Relaxed structures from a DFT study of an ordered monolayer of the thiol C6H5F9S (R-SH → RS* + H*, R = 1H,1H,2H,2H-perfluorohexyl, H* on a surface anion) on bare monoclinic WO3(001)

They can include metastable forms, forms that only their symmetry keeps from distorting, and reference structures, such as a clean host or a free molecule. Many lattices were held, and may come from another functional. Learned potentials proposed many of the starting structures, and made any amorphous part.

A slab (12 C, 18 F, 10 H, 48 O, 2 S and 16 W atoms), relaxed in rev-vdW-DF2 with the first 32 atoms held:
106
Lattice="5.1873 5.2081 0 -5.2289 5.2081 0 0 0 42" pbc="T T F"
O -1.098 1.441 1.007
O -0.805 6.32 1
O -2.29 4.812 2.746
O 2.88 4.854 2.699
W -1.08 6.256 2.661
W 4.048 6.331 2.661
O -4.856 5.127 2.781
O -2.564 7.489 2.782
O 0.109 2.528 3.24
O 0.368 5.108 3.168
O 2.628 7.508 3.171
O 0.051 7.768 3.194
W 1.564 3.659 3.407
W -3.744 3.763 3.408
O 4.067 5.947 4.964
O -1.424 6.228 4.975
O 1.916 3.687 5.095
O -3.694 4.072 5.104
W -1.072 1.102 6.664
O 0.459 2.131 6.727
O -2.209 2.538 6.728
O 0.05 4.708 6.725
W -1.014 6.202 6.665
O 0.395 7.387 6.666
O 2.626 5.152 7.223
O -2.19 7.699 7.233
O -0.018 9.959 7.222
W 1.601 3.622 7.293
W -3.709 3.694 7.293
O -2.533 5.107 7.284
O -0.984 1.367 8.868
O -0.675 6.237 8.857
O 1.193 3.585 9.011
O 1.513 8.455 9.001
O 3.12 4.649 10.546
O -2.034 4.611 10.649
O -4.628 5.122 10.645
W 4.229 6.145 10.588
W -1.036 6.199 10.591
O -2.566 7.262 10.625
O 0.541 5.156 11.123
O 2.678 7.221 11.123
O 0.022 7.747 11.116
O 0.082 2.484 11.209
W 1.572 3.602 11.161
W 1.609 8.749 11.169
O 4.23 5.741 12.763
O -1.348 6.148 12.776
O 2.004 3.59 12.877
O -3.517 3.878 12.903
W 4.337 6.028 14.506
W -0.973 6.157 14.504
O 0.593 7.182 14.54
O 0.663 1.93 14.566
O -1.93 2.423 14.614
O 0.114 4.584 14.588
O -1.99 7.662 15.044
O 0.118 9.746 15.049
W -3.444 3.455 15.098
W 1.645 3.54 15.071
O -2.432 5.05 15.118
O 2.743 5.091 15.061
O 1.306 3.479 16.779
O 1.767 8.308 16.804
S -0.659 1.307 17.295
S -0.47 6.228 17.3
H -1.756 2.121 17.357
H 0.151 5.013 17.381
H 2.937 4.707 17.575
H -2.568 5.043 17.593
C 3.783 5.092 18.155
C -1.999 5.768 18.187
H -0.653 9.535 18.179
H -2.581 6.7 18.265
H -1.032 4.292 19.464
H 2.594 6.299 19.525
C -1.634 5.211 19.564
C 3.36 5.505 19.564
F -3.655 3.942 19.73
F 1.615 3.878 19.724
H -1.037 5.94 20.133
H 4.221 5.894 20.131
C 2.773 4.336 20.332
F -1.571 8.481 20.341
C -2.863 4.871 20.385
F -3.651 5.992 20.568
F -1.928 3.039 21.535
F 1.435 5.674 21.737
C -2.489 4.271 21.777
C 2.417 4.713 21.803
F 0.768 3.046 22.208
F -1.537 5.072 22.349
F 0.59 8.489 22.259
F 3.528 5.266 22.378
C 1.917 3.565 22.731
C -3.641 4.088 22.809
F -2.362 7.793 22.786
F -4.19 5.307 23.088
F 2.547 7.464 24.019
C -3.225 3.463 24.182
C 1.614 3.979 24.209
F 0.709 4.98 24.265
F -2.37 4.276 24.838
F 2.742 4.368 24.84
F 1.106 2.902 24.853
F 0.848 8.514 24.931

A slab (12 C, 18 F, 10 H, 48 O, 2 S and 16 W atoms), relaxed in rev-vdW-DF2 with the first 32 atoms held:
106
Lattice="5.1873 5.2081 0 -5.2289 5.2081 0 0 0 42" pbc="T T F"
O -1.098 1.441 1.007
O -0.805 6.32 1
O -2.29 4.812 2.746
O 2.88 4.854 2.699
W -1.08 6.256 2.661
W 4.048 6.331 2.661
O -4.856 5.127 2.781
O -2.564 7.489 2.782
O 0.109 2.528 3.24
O 0.368 5.108 3.168
O 2.628 7.508 3.171
O 0.051 7.768 3.194
W 1.564 3.659 3.407
W -3.744 3.763 3.408
O 4.067 5.947 4.964
O -1.424 6.228 4.975
O 1.916 3.687 5.095
O -3.694 4.072 5.104
W -1.072 1.102 6.664
O 0.459 2.131 6.727
O -2.209 2.538 6.728
O 0.05 4.708 6.725
W -1.014 6.202 6.665
O 0.395 7.387 6.666
O 2.626 5.152 7.223
O -2.19 7.699 7.233
O -0.018 9.959 7.222
W 1.601 3.622 7.293
W -3.709 3.694 7.293
O -2.533 5.107 7.284
O -0.984 1.367 8.868
O -0.675 6.237 8.857
O 1.202 3.579 9.014
O 1.511 8.455 9.001
O 3.128 4.651 10.55
O -2.032 4.607 10.645
O -4.628 5.126 10.643
W -1.022 6.184 10.593
W 4.226 6.154 10.589
O -2.554 7.256 10.648
O 0.557 5.152 11.113
O 2.682 7.229 11.129
O 0.025 7.742 11.12
O 0.092 2.486 11.215
W 1.59 3.592 11.169
W 1.6 8.757 11.173
O 4.233 5.75 12.769
O -1.314 6.099 12.777
O 2.021 3.596 12.887
O -3.541 3.899 12.903
W -0.869 0.914 14.495
W -0.931 6.084 14.503
O 0.593 7.184 14.55
O 0.679 1.946 14.564
O -1.963 2.443 14.572
O 0.159 4.561 14.615
O -1.948 7.637 15.041
W 1.744 3.521 15.094
O -2.421 5.046 15.121
O 2.764 5.102 15.097
W 1.667 8.702 15.12
O 0.108 9.801 15.093
O 1.391 3.411 16.799
O 1.731 8.326 16.812
S -0.807 1.571 17.291
S -0.449 6.133 17.305
H 0.012 4.852 17.391
H 0.43 1.132 17.616
H -2.648 5.169 17.602
H 2.499 5.373 17.578
H 3.994 4.509 18.004
C 3.446 5.455 18.125
C -2.027 5.864 18.182
H -2.508 6.855 18.214
H -1.212 4.364 19.527
C -1.742 5.33 19.585
C 3.199 5.808 19.591
F -3.842 4.197 19.748
F 1.381 4.255 19.71
H 2.539 6.688 19.665
H -1.103 6.029 20.146
H 4.143 6.047 20.108
F 3.392 3.553 20.321
C 2.553 4.653 20.332
C -3.012 5.106 20.383
F -3.737 6.281 20.489
F -2.16 3.31 21.65
F 1.201 5.965 21.75
C -2.706 4.561 21.814
C 2.195 5.017 21.808
F 0.577 3.317 22.184
F 0.333 8.846 22.25
F -1.764 5.372 22.386
F 3.296 5.585 22.388
C 1.711 3.855 22.726
F 2.678 2.893 22.785
C -3.9 4.442 22.807
F -4.427 5.683 23.019
F 2.168 7.826 24.119
C -3.554 3.855 24.216
C 1.385 4.252 24.205
F 0.454 5.229 24.262
F 0.903 3.158 24.839
F 2.499 4.667 24.845
F -2.686 4.656 24.87
F 0.488 8.985 24.932

A slab (12 C, 18 F, 10 H, 48 O, 2 S and 16 W atoms), relaxed in rev-vdW-DF2 with the first 32 atoms held:
106
Lattice="5.1873 5.2081 0 -5.2289 5.2081 0 0 0 42" pbc="T T F"
O -1.098 1.441 1.007
O -0.805 6.32 1
O -2.29 4.812 2.746
O 2.88 4.854 2.699
W -1.08 6.256 2.661
W 4.048 6.331 2.661
O -4.856 5.127 2.781
O -2.564 7.489 2.782
O 0.109 2.528 3.24
O 0.368 5.108 3.168
O 2.628 7.508 3.171
O 0.051 7.768 3.194
W 1.564 3.659 3.407
W -3.744 3.763 3.408
O 4.067 5.947 4.964
O -1.424 6.228 4.975
O 1.916 3.687 5.095
O -3.694 4.072 5.104
W -1.072 1.102 6.664
O 0.459 2.131 6.727
O -2.209 2.538 6.728
O 0.05 4.708 6.725
W -1.014 6.202 6.665
O 0.395 7.387 6.666
O 2.626 5.152 7.223
O -2.19 7.699 7.233
O -0.018 9.959 7.222
W 1.601 3.622 7.293
W -3.709 3.694 7.293
O -2.533 5.107 7.284
O -0.984 1.367 8.868
O -0.675 6.237 8.857
O 1.198 3.577 9.012
O 1.507 8.452 9.001
O 3.121 4.649 10.541
O -2.035 4.602 10.632
O -4.631 5.12 10.639
W 4.224 6.147 10.588
W -1.027 6.177 10.592
O -2.554 7.253 10.64
O 0.551 5.146 11.12
O 2.681 7.229 11.13
O 0.025 7.736 11.133
O 0.091 2.478 11.218
W 1.586 3.587 11.169
W 1.598 8.751 11.171
O 4.219 5.739 12.757
O -1.337 6.083 12.777
O 2.03 3.585 12.88
O -3.524 3.914 12.9
W -0.884 0.905 14.483
O 0.67 1.936 14.546
W -0.902 6.088 14.489
O 0.597 7.193 14.489
O -1.965 2.435 14.562
O 0.165 4.553 14.592
O -1.947 7.615 15.048
W -3.509 3.516 15.099
W 1.74 3.496 15.098
O 2.768 5.082 15.095
O 0.113 9.796 15.067
O -2.385 5.03 15.173
O 1.376 3.377 16.791
O 1.673 8.288 16.782
S -0.786 1.474 17.27
S -0.212 6.067 17.295
H 0.509 1.162 17.513
H -1.914 4.432 17.638
H 4.208 4.326 17.717
H 2.635 5.163 17.682
H -0.43 7.347 17.67
C 3.664 5.218 18.061
C -1.607 5.319 18.206
H -2.439 6.04 18.204
H -0.428 4.13 19.588
C -1.179 4.935 19.623
C 3.677 5.379 19.579
F 1.982 3.693 19.749
F -3.037 3.437 19.8
H 3.04 6.23 19.867
H 4.693 5.579 19.957
F -1.146 8.306 20.127
H -0.731 5.791 20.152
C 3.175 4.137 20.287
C -2.36 4.458 20.445
F -3.277 5.487 20.606
F -1.329 2.711 21.655
C 2.944 4.395 21.807
C -1.94 3.926 21.854
F 1.936 5.326 21.897
F 1.39 2.641 22.215
F 4.091 4.943 22.316
F 1.136 8.157 22.344
F -1.014 4.782 22.386
F -1.688 7.444 22.615
C 2.553 3.176 22.692
C -3.082 3.74 22.897
F -3.615 4.959 23.196
F 3.048 7.067 24.086
C 2.336 3.486 24.21
C -2.66 3.094 24.258
F 1.355 4.396 24.386
F 1.978 2.338 24.83
F 3.474 3.946 24.775
F -1.75 3.867 24.889
F 1.426 8.2 25.037

A slab (6 C, 9 F, 5 H, 48 O, 1 S and 16 W atoms), relaxed in rev-vdW-DF2 with the first 32 atoms held:
85
Lattice="5.1873 5.2081 0 -5.2289 5.2081 0 0 0 42" pbc="T T F"
O -1.098 1.441 1.007
O -0.805 6.32 1
O -2.29 4.812 2.746
O 2.88 4.854 2.699
W -1.08 6.256 2.661
W 4.048 6.331 2.661
O -4.856 5.127 2.781
O -2.564 7.489 2.782
O 0.109 2.528 3.24
O 0.368 5.108 3.168
O 2.628 7.508 3.171
O 0.051 7.768 3.194
W 1.564 3.659 3.407
W -3.744 3.763 3.408
O 4.067 5.947 4.964
O -1.424 6.228 4.975
O 1.916 3.687 5.095
O -3.694 4.072 5.104
W -1.072 1.102 6.664
O 0.459 2.131 6.727
O -2.209 2.538 6.728
O 0.05 4.708 6.725
W -1.014 6.202 6.665
O 0.395 7.387 6.666
O 2.626 5.152 7.223
O -2.19 7.699 7.233
O -0.018 9.959 7.222
W 1.601 3.622 7.293
W -3.709 3.694 7.293
O -2.533 5.107 7.284
O -0.984 1.367 8.868
O -0.675 6.237 8.857
O 1.193 3.579 9.012
O 1.523 8.465 9.003
O 3.113 4.648 10.546
W 4.221 6.137 10.578
W -1.014 6.207 10.597
O -2.557 7.262 10.637
O -2.031 4.621 10.68
O -4.631 5.121 10.654
O 0.544 5.147 11.129
O 2.687 7.225 11.134
O 0.034 7.749 11.107
O 0.081 2.469 11.223
W -3.565 3.552 11.19
W 1.571 3.582 11.178
O 4.205 5.69 12.758
O -1.315 6.191 12.794
O 1.997 3.57 12.893
O -3.536 3.869 12.925
O 0.099 2.422 14.533
W 4.229 6.082 14.462
W -1.01 6.233 14.537
O 0.527 5.107 14.602
O 2.721 7.214 14.717
O 0.081 7.735 14.71
O -2.012 4.657 15.036
W 1.564 3.579 15.133
O -4.703 5.114 15.128
O -2.522 7.242 15.093
W -3.518 3.561 15.196
O 3.13 4.688 15.193
O 1.144 3.55 16.805
O 1.672 8.541 16.908
S -0.494 6.074 17.319
H -1.348 9.01 17.323
H -1.146 4.903 17.497
H -2.661 7.026 17.922
F 3.642 6.083 17.968
C -1.639 7.1 18.319
C -1.129 8.54 18.293
H -0.037 8.571 18.435
F -0.947 3.316 19.169
C 3.886 5.682 19.263
H -1.608 6.685 19.338
F 2.122 4.103 19.427
C 3.499 4.176 19.397
F 0.048 0.589 19.489
F 1.88 6.897 19.697
C 3.125 6.67 20.208
C -1.354 2.846 20.376
F -1.28 8.941 20.627
F -2.222 3.736 20.909
F -0.283 2.748 21.187
F 2.994 6.124 21.451

A slab (6 C, 9 F, 5 H, 48 O, 1 S and 16 W atoms), relaxed in rev-vdW-DF2 with the first 32 atoms held:
85
Lattice="5.1873 5.2081 0 -5.2289 5.2081 0 0 0 42" pbc="T T F"
O -1.098 1.441 1.007
O -0.805 6.32 1
O -2.29 4.812 2.746
O 2.88 4.854 2.699
W -1.08 6.256 2.661
W 4.048 6.331 2.661
O -4.856 5.127 2.781
O -2.564 7.489 2.782
O 0.109 2.528 3.24
O 0.368 5.108 3.168
O 2.628 7.508 3.171
O 0.051 7.768 3.194
W 1.564 3.659 3.407
W -3.744 3.763 3.408
O 4.067 5.947 4.964
O -1.424 6.228 4.975
O 1.916 3.687 5.095
O -3.694 4.072 5.104
W -1.072 1.102 6.664
O 0.459 2.131 6.727
O -2.209 2.538 6.728
O 0.05 4.708 6.725
W -1.014 6.202 6.665
O 0.395 7.387 6.666
O 2.626 5.152 7.223
O -2.19 7.699 7.233
O -0.018 9.959 7.222
W 1.601 3.622 7.293
W -3.709 3.694 7.293
O -2.533 5.107 7.284
O -0.984 1.367 8.868
O -0.675 6.237 8.857
O 1.194 3.579 9.012
O 1.524 8.464 9.003
O 3.114 4.647 10.547
W 4.223 6.136 10.578
W -1.013 6.207 10.597
O -2.556 7.262 10.639
O -2.029 4.62 10.68
O -4.63 5.12 10.653
O 0.545 5.147 11.129
O 2.688 7.224 11.134
O 0.035 7.748 11.107
O 0.082 2.468 11.222
W -3.563 3.551 11.189
W 1.572 3.582 11.179
O 4.208 5.688 12.758
O -1.315 6.19 12.795
O 1.996 3.57 12.895
O -3.535 3.869 12.924
O 0.099 2.421 14.535
W 4.231 6.081 14.462
W -1.012 6.235 14.538
O 0.527 5.109 14.605
O 2.721 7.213 14.713
O 0.081 7.735 14.71
O -2.012 4.657 15.035
W 1.563 3.582 15.134
O -4.702 5.113 15.128
O -2.523 7.243 15.092
W -3.517 3.559 15.195
O 3.13 4.688 15.194
O 1.142 3.553 16.805
O 1.676 8.539 16.906
S -0.498 6.084 17.324
H -1.347 9.032 17.323
H -1.155 4.918 17.511
H -2.658 7.05 17.933
F 3.681 6.117 17.983
C -1.634 7.123 18.324
C -1.121 8.563 18.291
H -0.028 8.592 18.425
F -0.904 3.349 19.244
C 3.911 5.704 19.276
H -1.599 6.712 19.344
F 2.137 4.135 19.428
C 3.515 4.199 19.399
F 0.071 0.603 19.514
F 1.911 6.935 19.692
C 3.143 6.686 20.224
C -1.327 2.851 20.433
F -1.266 8.954 20.626
F -2.194 3.733 20.981
F -0.265 2.724 21.253
F 2.982 6.12 21.454

A slab (6 C, 9 F, 5 H, 48 O, 1 S and 16 W atoms), relaxed in rev-vdW-DF2 with the first 32 atoms held:
85
Lattice="5.1873 5.2081 0 -5.2289 5.2081 0 0 0 42" pbc="T T F"
O -1.098 1.441 1.007
O -0.805 6.32 1
O -2.29 4.812 2.746
O 2.88 4.854 2.699
W -1.08 6.256 2.661
W 4.048 6.331 2.661
O -4.856 5.127 2.781
O -2.564 7.489 2.782
O 0.109 2.528 3.24
O 0.368 5.108 3.168
O 2.628 7.508 3.171
O 0.051 7.768 3.194
W 1.564 3.659 3.407
W -3.744 3.763 3.408
O 4.067 5.947 4.964
O -1.424 6.228 4.975
O 1.916 3.687 5.095
O -3.694 4.072 5.104
W -1.072 1.102 6.664
O 0.459 2.131 6.727
O -2.209 2.538 6.728
O 0.05 4.708 6.725
W -1.014 6.202 6.665
O 0.395 7.387 6.666
O 2.626 5.152 7.223
O -2.19 7.699 7.233
O -0.018 9.959 7.222
W 1.601 3.622 7.293
W -3.709 3.694 7.293
O -2.533 5.107 7.284
O -0.984 1.367 8.868
O -0.675 6.237 8.857
O 1.211 3.579 9.016
O 1.525 8.465 9.003
O 3.131 4.651 10.571
W -1.008 6.199 10.597
W 4.235 6.15 10.582
O -2.026 4.62 10.683
O -4.62 5.129 10.651
O -2.552 7.262 10.67
O 0.558 5.158 11.11
O 2.69 7.225 11.132
O 0.032 7.754 11.098
O 0.085 2.486 11.212
W 1.586 3.592 11.189
W 1.619 8.757 11.186
O 4.25 5.727 12.766
O -1.267 6.167 12.799
O 1.968 3.604 12.914
O -3.55 3.852 12.923
W 4.263 6.096 14.477
O 0.093 2.448 14.618
W -1.04 6.219 14.552
O 0.538 5.125 14.699
O 2.716 7.188 14.705
O 0.06 7.717 14.758
O -2.002 4.62 15.002
O -2.548 7.241 15.033
O -4.674 5.108 15.116
W -3.526 3.525 15.188
W 1.587 3.617 15.176
O 3.17 4.684 15.205
O 1.242 3.578 16.871
O 1.677 8.51 16.894
S -1.175 5.883 17.369
H -0.265 4.879 17.482
H -0.762 8.863 17.452
F -0.186 0.891 18.29
H 3.067 3.117 18.411
H 0.676 7.09 18.389
C -1.062 8.401 18.406
C -0.404 7.033 18.566
F 2.891 5.643 18.786
F -1.736 3.193 19.241
C 4.174 5.606 19.273
C -0.666 9.328 19.537
H -0.598 6.615 19.566
F 0.406 3.168 19.752
F 0.692 9.29 19.763
C -0.836 2.855 20.193
C -0.944 1.334 20.527
F -1.283 8.939 20.714
F 0.135 1.009 21.295
F -1.085 3.581 21.304
F 3.107 6.361 21.26
